Relaxed structures: Fm-3m LiF(100) on P21/c Ca3WO6(001)

4 cells of LiF(100) on 1 of Ca3WO6(001), with [01-1] along [100]; the film is strained by +3.6% and −1.6% in the plane and −0.5% along its normal. The learned potential PET-MAD placed the film on the substrate, for up to three pairs of terminations. DFT then relaxed up to 6 Å on each side of the interface, with the rest of the substrate held and the rest of the film rigid, and the same atoms of each slab alone.

The interface (15 Ca, 36 F, 36 Li, 30 O and 5 W atoms), relaxed in r2SCAN+rVV10:
122
Lattice="5.5181 0 0 0 5.8114 0 0 0 50.4" pbc="T T F"
O 0.672 5.48 7.004
Ca 2.68 0.311 7.344
O 2.389 2.595 7.325
Ca 0.253 3.37 7.369
O 3.769 4.553 8.62
O 4.558 1.985 8.803
Ca 0.073 0.022 9.131
W 2.929 2.909 9.126
O 1.299 3.881 9.508
O 2.031 1.234 9.608
O 3.476 3.202 10.954
Ca 0.183 2.562 11.08
Ca 2.757 5.456 11.178
O 4.964 0.319 11.338
O 0.994 4.208 12.556
O 1.647 1.016 12.718
W 0.073 0 13.122
Ca 2.833 2.906 13.122
O 4.019 4.796 13.526
O 4.671 1.604 13.689
O 0.702 5.5 14.917
Ca 2.913 0.348 15.066
Ca 5.487 3.253 15.162
O 2.18 2.595 15.311
O 3.729 4.51 16.539
O 4.381 1.89 16.701
Ca 0.049 0 17.106
W 2.808 2.906 17.106
O 1.235 3.922 17.51
O 1.887 1.302 17.672
O 3.436 3.217 18.9
Ca 0.129 2.558 19.049
Ca 2.703 5.464 19.146
O 4.915 0.311 19.294
O 0.945 4.208 20.523
O 1.583 1.02 20.66
Ca 2.801 2.879 21.022
W 0.035 0.001 21.104
O 3.989 4.763 21.536
O 4.603 1.587 21.657
O 0.666 5.533 22.9
Ca 2.917 0.256 23.147
Ca 5.368 3.269 23.136
O 2.096 2.663 23.157
O 4.257 1.817 24.608
O 3.863 4.387 24.578
W 2.664 2.885 24.864
Ca 0.046 0.062 25.161
O 1.363 4.033 25.426
O 1.857 1.353 25.482
F 3.103 2.92 27.248
Li 1.673 1.368 27.429
Li 1.603 4.282 27.403
F 0.197 5.768 27.482
Li 4.378 1.463 27.643
Li 4.388 4.29 27.631
F 3.065 5.757 27.613
F 0.238 2.822 27.653
F 1.659 1.407 29.519
Li 0.283 2.849 29.528
F 1.648 4.298 29.517
Li 0.273 5.762 29.521
Li 3.004 5.753 29.512
F 4.382 1.418 29.554
Li 2.999 2.863 29.606
F 4.39 4.293 29.552
Li 1.638 1.394 31.516
Li 4.398 1.397 31.517
F 0.266 2.852 31.518
F 3.016 2.855 31.529
Li 1.637 4.311 31.517
Li 4.401 4.31 31.518
F 0.263 5.76 31.506
F 3.017 5.757 31.518
F 1.64 1.4 33.495
F 4.399 1.4 33.495
Li 0.261 2.853 33.495
Li 3.02 2.853 33.495
F 1.64 4.305 33.495
F 4.399 4.305 33.495
Li 0.261 5.758 33.495
Li 3.02 5.758 33.495
Li 1.64 1.4 35.469
Li 4.399 1.4 35.469
F 0.261 2.853 35.469
F 3.02 2.853 35.469
Li 1.64 4.305 35.469
Li 4.399 4.305 35.469
F 0.261 5.758 35.469
F 3.02 5.758 35.469
F 1.64 1.4 37.442
F 4.399 1.4 37.442
Li 0.261 2.853 37.442
Li 3.02 2.853 37.442
F 1.64 4.305 37.442
F 4.399 4.305 37.442
Li 0.261 5.758 37.442
Li 3.02 5.758 37.442
Li 1.64 1.4 39.416
Li 4.399 1.4 39.416
F 0.261 2.853 39.416
F 3.02 2.853 39.416
Li 1.64 4.305 39.416
Li 4.399 4.305 39.416
F 0.261 5.758 39.416
F 3.02 5.758 39.416
F 1.643 1.399 41.393
F 4.402 1.399 41.393
Li 0.266 2.855 41.403
Li 3.025 2.855 41.403
F 1.643 4.304 41.393
F 4.402 4.304 41.393
Li 0.266 5.761 41.403
Li 3.025 5.761 41.403
Li 1.643 1.398 43.327
Li 4.402 1.398 43.327
Li 1.643 4.304 43.327
Li 4.402 4.304 43.327
F 0.265 2.852 43.408
F 3.024 2.852 43.408
F 0.265 5.758 43.408
F 3.024 5.758 43.408

The strained slab of Fm-3m LiF(100) alone (36 F and 36 Li atoms), relaxed in r2SCAN+rVV10:
72
Lattice="5.5181 0 0 0 5.8114 0 0 0 30.24" pbc="T T F"
F 0.266 2.845 7.196
F 3.025 2.844 7.196
F 0.266 5.75 7.196
F 3.025 5.75 7.196
Li 1.646 1.393 7.256
Li 4.404 1.39 7.256
Li 1.645 4.298 7.255
Li 4.405 4.295 7.255
F 1.645 1.393 9.197
F 4.404 1.393 9.197
Li 0.262 2.844 9.185
Li 3.022 2.845 9.185
F 1.646 4.298 9.197
F 4.404 4.298 9.197
Li 0.265 5.749 9.184
Li 3.023 5.75 9.184
Li 1.642 1.395 11.173
Li 4.4 1.392 11.171
F 0.265 2.846 11.172
F 3.024 2.846 11.172
Li 1.643 4.301 11.172
Li 4.403 4.298 11.172
F 0.265 5.752 11.172
F 3.024 5.752 11.172
F 1.643 1.395 13.149
F 4.402 1.395 13.149
Li 0.263 2.847 13.149
Li 3.022 2.847 13.149
F 1.643 4.3 13.149
F 4.402 4.3 13.149
Li 0.263 5.753 13.149
Li 3.022 5.753 13.149
Li 1.643 1.395 15.123
Li 4.402 1.395 15.123
F 0.263 2.847 15.123
F 3.022 2.847 15.123
Li 1.643 4.3 15.123
Li 4.402 4.3 15.123
F 0.263 5.753 15.123
F 3.022 5.753 15.123
F 1.643 1.395 17.096
F 4.402 1.395 17.096
Li 0.263 2.847 17.096
Li 3.022 2.847 17.096
F 1.643 4.3 17.096
F 4.402 4.3 17.096
Li 0.263 5.753 17.096
Li 3.022 5.753 17.096
Li 1.643 1.395 19.07
Li 4.402 1.395 19.07
F 0.263 2.847 19.07
F 3.022 2.847 19.07
Li 1.643 4.3 19.07
Li 4.402 4.3 19.07
F 0.263 5.753 19.07
F 3.022 5.753 19.07
F 1.646 1.394 21.047
F 4.405 1.394 21.047
F 1.646 4.299 21.047
F 4.405 4.299 21.047
Li 0.269 2.85 21.057
Li 3.028 2.85 21.057
Li 0.269 5.756 21.057
Li 3.028 5.756 21.057
Li 1.645 1.393 22.981
Li 4.404 1.393 22.981
Li 1.645 4.299 22.981
Li 4.404 4.299 22.981
F 0.268 2.847 23.062
F 3.027 2.847 23.062
F 0.268 5.753 23.062
F 3.027 5.753 23.062

The interface (15 Ca, 36 F, 36 Li, 30 O and 5 W atoms), relaxed in r2SCAN+rVV10:
122
Lattice="5.5181 0 0 0 5.8114 0 0 0 50.4" pbc="T T F"
O 0.948 4.418 6.741
O 1.636 1.131 7.271
Ca 2.792 3.073 7.31
W 0.288 5.799 7.709
O 4.601 1.487 7.903
O 4.194 4.713 8.015
Ca 3.065 0.414 9.37
Ca 5.452 3.156 9.43
O 0.895 5.412 9.38
O 2.243 2.666 9.615
O 3.798 4.499 10.909
O 4.402 1.844 10.99
W 2.839 2.919 11.425
Ca 0.091 5.791 11.499
O 1.284 3.922 11.846
O 1.936 1.302 12.008
O 3.485 3.217 13.237
Ca 0.178 2.558 13.385
Ca 2.752 5.464 13.482
O 4.964 0.311 13.63
O 0.994 4.208 14.859
O 1.647 1.016 15.021
W 0.073 0 15.425
Ca 2.833 2.906 15.425
O 4.019 4.796 15.829
O 4.671 1.604 15.992
O 0.702 5.5 17.22
Ca 2.913 0.348 17.369
Ca 5.487 3.253 17.465
O 2.18 2.595 17.614
O 3.729 4.51 18.842
O 4.381 1.89 19.004
Ca 0.049 0 19.409
W 2.808 2.906 19.409
O 1.235 3.922 19.813
O 1.887 1.302 19.975
O 3.439 3.225 21.196
Ca 0.127 2.554 21.336
Ca 2.706 5.466 21.431
O 4.912 0.307 21.595
O 0.901 4.171 22.854
O 1.604 1.001 22.978
W 0.016 0.014 23.406
Ca 2.796 2.943 23.408
O 3.95 4.828 23.818
O 4.621 1.62 23.955
Ca 2.751 0.488 25.169
Ca 0.125 3.281 25.192
O 0.638 5.498 25.167
O 2.127 2.559 25.51
Li 1.902 2.396 27.373
F 3.128 0.694 27.571
F 0.291 3.669 27.633
Li 1.643 5.158 27.826
F 0.312 0.798 27.864
Li 4.5 2.204 27.947
F 3.165 3.749 27.887
Li 4.508 5.16 27.897
Li 0.382 0.823 29.776
Li 3.076 0.795 29.815
F 1.744 2.248 29.808
F 4.483 2.235 29.811
Li 0.374 3.667 29.802
Li 3.09 3.694 29.788
F 1.719 5.151 29.776
F 4.495 5.159 29.808
F 0.356 0.796 31.78
F 3.108 0.79 31.777
Li 1.733 2.247 31.778
Li 4.489 2.245 31.784
F 0.353 3.699 31.774
F 3.11 3.704 31.779
Li 1.727 5.151 31.783
Li 4.494 5.154 31.77
Li 0.352 0.796 33.756
Li 3.111 0.796 33.756
F 1.732 2.249 33.756
F 4.491 2.249 33.756
Li 0.352 3.702 33.756
Li 3.111 3.702 33.756
F 1.732 5.154 33.756
F 4.491 5.154 33.756
F 0.352 0.796 35.729
F 3.111 0.796 35.729
Li 1.732 2.249 35.729
Li 4.491 2.249 35.729
F 0.352 3.702 35.729
F 3.111 3.702 35.729
Li 1.732 5.154 35.729
Li 4.491 5.154 35.729
Li 0.352 0.796 37.703
Li 3.111 0.796 37.703
F 1.732 2.249 37.703
F 4.491 2.249 37.703
Li 0.352 3.702 37.703
Li 3.111 3.702 37.703
F 1.732 5.154 37.703
F 4.491 5.154 37.703
F 0.352 0.796 39.676
F 3.111 0.796 39.676
Li 1.732 2.249 39.676
Li 4.491 2.249 39.676
F 0.352 3.702 39.676
F 3.111 3.702 39.676
Li 1.732 5.154 39.676
Li 4.491 5.154 39.676
Li 0.358 0.798 41.663
Li 3.117 0.798 41.663
F 1.735 2.248 41.653
F 4.494 2.248 41.653
Li 0.358 3.704 41.663
Li 3.117 3.704 41.663
F 1.735 5.154 41.653
F 4.494 5.154 41.653
Li 1.734 2.247 43.587
Li 4.493 2.247 43.587
Li 1.734 5.153 43.587
Li 4.493 5.153 43.587
F 0.357 0.795 43.668
F 3.116 0.795 43.668
F 0.357 3.701 43.668
F 3.116 3.701 43.668
